Relaxed surfaces of Ca3MoO6 (P21/c)

Miller indices refer to the conventional cell with roughly a = 5.5 Å, b = 5.8 Å, c = 9.7 Å, beta = 124.6°. A slab's termination, or an adsorbate's site, needn't be the most stable one. Unless it was free, the lattice is the bulk crystal's, which may come from another functional.

A (10-2) slab (18 Ca, 6 Mo and 36 O atoms), relaxed in r2SCAN+rVV10 with the first 22 atoms held:
60
Lattice="5.7948 0 0 0 9.6752 0 0 0 28.541" pbc="T T F"
Ca 0 0 12.017
Ca 2.897 4.838 12.017
O 3.209 2.677 12.728
O 5.484 7.514 12.728
O 1.883 0.341 13.219
Ca 5.442 3.299 13.193
O 1.015 5.179 13.219
Ca 3.25 8.136 13.193
O 4.498 0.576 13.842
O 4.194 5.414 13.842
Mo 2.897 1.57 14.271
Mo 0 6.407 14.271
O 1.297 2.563 14.699
O 1.601 7.4 14.699
O 3.912 2.798 15.322
Ca 2.544 4.678 15.348
O 4.78 7.636 15.322
Ca 0.353 9.516 15.348
O 2.586 0.462 15.813
O 0.311 5.3 15.813
Ca 0 3.139 16.524
Ca 2.897 7.977 16.524
Ca 2.962 2.273 8.075
O 4.762 3.806 8.164
O 3.138 9.598 8.338
O 0.851 1.859 8.522
O 1.863 7.049 8.663
Ca 5.44 9.648 8.832
Ca 3.455 5.422 9.016
O 4.538 7.427 9.154
Mo 5.77 3.158 9.64
Mo 2.87 8.251 9.588
O 4.309 1.891 9.741
O 1.721 4.004 9.674
O 1.239 9.066 10.299
O 4.927 4.59 10.665
Ca 0.383 6.596 10.68
Ca 2.538 1.377 11.05
O 3.818 9.171 11.004
O 2.651 6.802 11.088
O 0.428 2.266 11.31
O 3.325 5.71 17.231
O 5.548 1.174 17.453
Ca 5.435 6.599 17.491
O 0.92 8.481 17.537
Ca 3.281 1.38 17.861
O 2.03 3.387 17.876
O 4.137 8.586 18.242
O 1.412 6.085 18.8
O 4.618 3.973 18.867
Mo 2.873 4.818 18.901
Mo 5.767 9.401 18.953
O 1.64 0.55 19.387
Ca 0.558 2.555 19.525
Ca 2.542 8.004 19.709
O 4.761 0.928 19.878
O 3.748 6.118 20.019
O 0.24 8.054 20.203
O 1.864 4.171 20.377
Ca 0.065 5.704 20.466

A (10-2) slab (30 Ca, 10 Mo and 60 O atoms), relaxed in r2SCAN+rVV10 with the first 38 atoms held:
100
Lattice="5.7948 0 0 0 9.6752 0 0 0 37.5551" pbc="T T F"
O 1.297 2.563 14.699
O 1.601 7.4 14.699
O 3.912 2.798 15.322
Ca 2.544 4.678 15.348
O 4.78 7.636 15.322
Ca 0.353 9.516 15.348
O 2.586 0.462 15.813
O 0.311 5.3 15.813
Ca 0 3.139 16.524
Ca 2.897 7.977 16.524
O 5.484 0.978 17.235
O 3.209 5.816 17.235
Ca 3.25 1.6 17.7
O 1.883 3.48 17.726
Ca 5.442 6.438 17.7
O 1.015 8.318 17.726
O 4.498 3.715 18.349
O 4.194 8.553 18.349
Mo 2.897 4.709 18.778
Mo 0 9.546 18.778
O 1.601 0.864 19.206
O 1.297 5.702 19.206
O 4.78 1.099 19.829
O 3.912 5.937 19.829
Ca 0.353 2.979 19.855
Ca 2.544 7.817 19.855
O 2.586 3.601 20.32
O 0.311 8.439 20.32
Ca 2.897 1.44 21.031
Ca 0 6.278 21.031
O 5.484 4.117 21.742
O 3.209 8.955 21.742
O 1.015 1.781 22.233
Ca 3.25 4.739 22.207
O 1.883 6.619 22.233
Ca 5.442 9.577 22.207
O 4.194 2.017 22.856
O 4.498 6.854 22.856
Ca 2.901 2.306 8.145
O 4.711 3.787 8.162
O 3.062 9.639 8.357
O 0.777 1.841 8.514
O 1.783 7.087 8.608
Ca 5.376 9.645 8.859
Ca 3.417 5.447 8.974
O 4.461 7.457 9.108
Mo 5.74 3.161 9.63
O 1.731 3.961 9.611
Mo 2.782 8.263 9.551
O 4.293 1.894 9.815
O 1.175 9.049 10.352
O 4.931 4.63 10.613
Ca 0.305 6.666 10.692
O 2.609 6.727 11.006
O 3.766 9.133 10.998
Ca 2.491 1.341 11.111
O 0.446 2.347 11.335
Ca 2.834 4.699 11.911
Ca 5.639 0.149 12.068
O 3.284 2.648 12.744
O 5.525 7.571 12.738
Ca 3.136 7.949 12.977
O 1.854 0.353 13.212
Ca 5.461 3.384 13.229
O 1.074 5.203 13.237
O 4.197 5.436 13.74
O 4.477 0.557 13.914
Mo 2.903 1.548 14.304
Mo 5.792 6.438 14.256
Mo 0.006 3.031 23.251
Mo 2.895 7.817 23.299
O 1.58 4.023 23.641
O 1.3 8.819 23.815
Ca 2.564 1.195 24.326
O 4.752 4.226 24.343
O 3.972 9.051 24.318
Ca 0.239 6.306 24.578
O 0.387 1.931 24.811
O 2.628 6.683 24.817
Ca 2.742 4.431 25.488
Ca 5.731 9.556 25.644
O 3.343 2.232 26.22
Ca 5.389 3.239 26.444
O 5.506 7.527 26.549
O 0.869 5.122 26.557
Ca 3.202 7.589 26.863
O 2.034 9.624 26.942
O 4.073 5.206 27.203
O 1.396 2.685 27.74
O 4.629 0.618 27.944
Mo 2.843 1.419 27.925
Mo 5.68 5.992 28.004
O 1.563 6.798 28.447
Ca 0.52 8.807 28.581
Ca 2.479 4.61 28.696
O 4.68 7.168 28.947
O 3.675 2.739 29.041
O 0.165 4.615 29.198
O 1.814 0.793 29.393
Ca 0.003 2.273 29.41
